Relaxed structures from a DFT study of these cases:
- Zn (P63/mmc)
- pseudomorphic Zn on Mo(110)

They can include metastable forms and reference structures, such as a clean host or a free molecule. Learned potentials proposed many of the starting structures, and made any amorphous part.

Whole layers (Mo8Zn), relaxed in r2SCAN+rVV10 with the first 2 atoms held:
9
Lattice="2.7222 0 0 1.8148 2.5665 0 0 0 37.6" pbc="T T F"
Mo 0 0 2
Mo 0.907 1.283 4.223
Mo 1.815 2.565 6.447
Mo 0.907 1.28 8.673
Mo 1.815 2.563 10.895
Mo 0.907 1.281 13.121
Mo 4.536 2.566 15.348
Mo 3.629 1.285 17.528
Zn 2.71 0.01 19.68

Whole layers (Mo8Zn), relaxed in PBEsol with the first 2 atoms held:
9
Lattice="2.7103 0 0 1.8069 2.5553 0 0 0 37.4361" pbc="T T F"
Mo 0 0 1.991
Mo 0.903 1.278 4.204
Mo 1.807 2.555 6.417
Mo 0.903 1.277 8.633
Mo 4.517 2.555 10.847
Mo 3.613 1.278 13.062
Mo 2.71 0 15.279
Mo 3.613 1.278 17.448
Zn 1.819 2.546 19.6

Whole layers (Mo8Zn), relaxed in rev-vdW-DF2 with the first 2 atoms held:
9
Lattice="2.7268 0 0 1.8179 2.5708 0 0 0 37.6635" pbc="T T F"
Mo 0 0 2.003
Mo 0.909 1.285 4.23
Mo 0 0 6.456
Mo 0.91 1.286 8.685
Mo 0.001 0.001 10.912
Mo 0.911 1.287 13.142
Mo 0.002 0.002 15.372
Mo 0.911 1.287 17.554
Zn 1.833 2.563 19.738

Whole layers (Mo8Zn), relaxed in RPBE with the first 2 atoms held:
9
Lattice="2.7495 0 0 1.833 2.5923 0 0 0 37.9779" pbc="T T F"
Mo 0 0 2.02
Mo 0.917 1.296 4.265
Mo 1.832 2.591 6.511
Mo 0.915 1.294 8.759
Mo 1.831 2.589 11.004
Mo 0.914 1.292 13.252
Mo 1.83 2.588 15.502
Mo 0.914 1.292 17.698
Zn 1.838 2.582 19.92

Whole layers (Mo8Zn2), relaxed in r2SCAN+rVV10 with the first 2 atoms held:
10
Lattice="2.7222 0 0 1.8148 2.5665 0 0 0 37.6" pbc="T T F"
Mo 0 0 2
Mo 0.907 1.283 4.223
Mo 2.721 0 6.447
Mo 3.628 1.284 8.674
Mo 2.72 0.001 10.895
Mo 3.628 1.284 13.121
Mo 2.718 0.002 15.343
Mo 3.622 1.288 17.532
Zn 1.95 2.471 19.698
Zn 3.269 1.537 21.848

Whole layers (Mo8Zn2), relaxed in PBEsol with the first 2 atoms held:
10
Lattice="2.7103 0 0 1.8069 2.5553 0 0 0 37.4361" pbc="T T F"
Mo 0 0 1.991
Mo 0.903 1.278 4.204
Mo 1.808 2.554 6.416
Mo 0.906 1.275 8.631
Mo 1.809 2.552 10.843
Mo 0.905 1.274 13.058
Mo 1.812 2.549 15.27
Mo 0.915 1.266 17.449
Zn 2.485 0.157 19.617
Zn 1.187 1.076 21.78

Whole layers (Mo8Zn2), relaxed in rev-vdW-DF2 with the first 2 atoms held:
10
Lattice="2.7268 0 0 1.8179 2.5708 0 0 0 37.6635" pbc="T T F"
Mo 0 0 2.003
Mo 0.909 1.285 4.23
Mo 1.819 2.571 6.456
Mo 0.911 1.284 8.686
Mo 1.82 2.569 10.912
Mo 0.911 1.285 13.141
Mo 1.824 2.569 15.367
Mo 0.921 1.279 17.558
Zn 2.487 0.172 19.754
Zn 1.25 1.053 22.016

Whole layers (Mo8Zn2), relaxed in RPBE with the first 2 atoms held:
10
Lattice="2.7495 0 0 1.833 2.5923 0 0 0 37.9779" pbc="T T F"
Mo 0 0 2.02
Mo 0.917 1.296 4.265
Mo 0 0 6.511
Mo 0.917 1.296 8.759
Mo 1.834 2.592 11.003
Mo 3.665 1.297 13.251
Mo 1.835 2.59 15.496
Mo 0.924 1.29 17.703
Zn 2.527 0.157 19.936
Zn 1.252 1.062 22.277

Whole layers (Mo8Zn2), relaxed in r2SCAN+rVV10 with the first 2 atoms held:
10
Lattice="2.7222 0 0 1.8148 2.5665 0 0 0 37.6" pbc="T T F"
Mo 0 0 2
Mo 0.907 1.283 4.223
Mo 1.815 2.566 6.447
Mo 0.908 1.282 8.673
Mo 1.815 2.565 10.895
Mo 3.628 1.283 13.121
Mo 1.815 2.564 15.343
Mo 0.912 1.278 17.532
Zn 2.591 0.091 19.697
Zn 1.272 1.025 21.847

Whole layers (Mo8Zn3), relaxed in r2SCAN+rVV10 with the first 2 atoms held:
11
Lattice="2.7222 0 0 1.8148 2.5665 0 0 0 37.6" pbc="T T F"
Mo 0 0 2
Mo 0.907 1.283 4.223
Mo 2.722 0.001 6.448
Mo 3.629 1.284 8.675
Mo 2.721 0.002 10.896
Mo 3.627 1.286 13.122
Mo 2.722 0.002 15.343
Mo 0.91 1.284 17.536
Zn 2.493 0.164 19.714
Zn 1.157 1.108 21.818
Zn 2.58 2.026 23.995

Whole layers (Mo8Zn3), relaxed in PBEsol with the first 2 atoms held:
11
Lattice="2.7103 0 0 1.8069 2.5553 0 0 0 37.4361" pbc="T T F"
Mo 0 0 1.991
Mo 0.903 1.278 4.204
Mo 0.002 0.001 6.417
Mo 0.907 1.279 8.633
Mo 0.004 0.003 10.846
Mo 3.617 1.282 13.061
Mo 0.007 0.003 15.271
Mo 0.917 1.276 17.454
Zn 2.457 0.188 19.629
Zn 1.154 1.113 21.737
Zn 2.424 0.214 23.909

Whole layers (Mo8Zn3), relaxed in rev-vdW-DF2 with the first 2 atoms held:
11
Lattice="2.7268 0 0 1.8179 2.5708 0 0 0 37.6635" pbc="T T F"
Mo 0 0 2.003
Mo 0.909 1.285 4.23
Mo 1.818 2.57 6.456
Mo 0.909 1.285 8.685
Mo 4.544 2.571 10.912
Mo 3.633 1.286 13.14
Mo 1.818 2.569 15.364
Mo 0.916 1.279 17.559
Zn 2.445 0.198 19.758
Zn 1.179 1.093 21.94
Zn 2.388 0.236 24.234

Whole layers (Mo8Zn3), relaxed in RPBE with the first 2 atoms held:
11
Lattice="2.7495 0 0 1.833 2.5923 0 0 0 37.9779" pbc="T T F"
Mo 0 0 2.02
Mo 0.917 1.296 4.265
Mo 0 0 6.511
Mo 0.917 1.296 8.759
Mo 2.749 0.001 11.004
Mo 3.664 1.298 13.251
Mo 2.75 0.001 15.495
Mo 0.923 1.293 17.706
Zn 2.489 0.185 19.939
Zn 1.21 1.086 22.202
Zn 2.453 0.211 24.584

Whole layers (Mo8Zn3), relaxed in r2SCAN+rVV10 with the first 2 atoms held:
11
Lattice="2.7222 0 0 1.8148 2.5665 0 0 0 37.6" pbc="T T F"
Mo 0 0 2
Mo 0.907 1.283 4.223
Mo 1.816 2.566 6.447
Mo 0.911 1.281 8.675
Mo 1.818 2.563 10.897
Mo 0.911 1.28 13.123
Mo 1.821 2.562 15.343
Mo 0.917 1.275 17.535
Zn 2.566 0.109 19.707
Zn 1.233 1.054 21.8
Zn 2.519 0.144 23.96

Whole layers (Mo8Zn), relaxed in r2SCAN+rVV10 with the first 2 atoms held:
9
Lattice="2.7222 0 0 1.8148 2.5665 0 0 0 37.6" pbc="T T F"
Mo 0 0 2
Mo 0.907 1.283 4.223
Mo 2.722 0 6.449
Mo 3.628 1.285 8.673
Mo 2.718 0.003 10.903
Mo 3.628 1.286 13.122
Mo 1.819 2.565 15.31
Zn 3.441 1.418 17.507
Mo 1.984 2.448 19.667

Whole layers (Mo8Zn), relaxed in PBEsol with the first 2 atoms held:
9
Lattice="2.7103 0 0 1.8069 2.5553 0 0 0 37.4361" pbc="T T F"
Mo 0 0 1.991
Mo 0.903 1.278 4.204
Mo 0.001 0 6.418
Mo 0.904 1.278 8.631
Mo 2.709 0.001 10.851
Mo 0.905 1.277 13.058
Mo 1.816 2.551 15.237
Zn 3.347 1.468 17.433
Mo 1.922 2.474 19.587

Whole layers (Mo8Zn), relaxed in rev-vdW-DF2 with the first 2 atoms held:
9
Lattice="2.7268 0 0 1.8179 2.5708 0 0 0 37.6635" pbc="T T F"
Mo 0 0 2.003
Mo 0.909 1.285 4.23
Mo 1.818 2.57 6.458
Mo 0.908 1.285 8.685
Mo 2.725 0.001 10.917
Mo 0.911 1.284 13.14
Mo 1.83 2.564 15.331
Zn 3.356 1.486 17.555
Mo 1.935 2.492 19.736

Whole layers (Mo8Zn), relaxed in RPBE with the first 2 atoms held:
9
Lattice="2.7495 0 0 1.833 2.5923 0 0 0 37.9779" pbc="T T F"
Mo 0 0 2.02
Mo 0.917 1.296 4.265
Mo 0.002 0 6.513
Mo 0.918 1.297 8.758
Mo 2.75 0.002 11.01
Mo 0.92 1.296 13.251
Mo 1.846 2.588 15.458
Zn 3.4 1.488 17.724
Mo 1.963 2.504 19.941
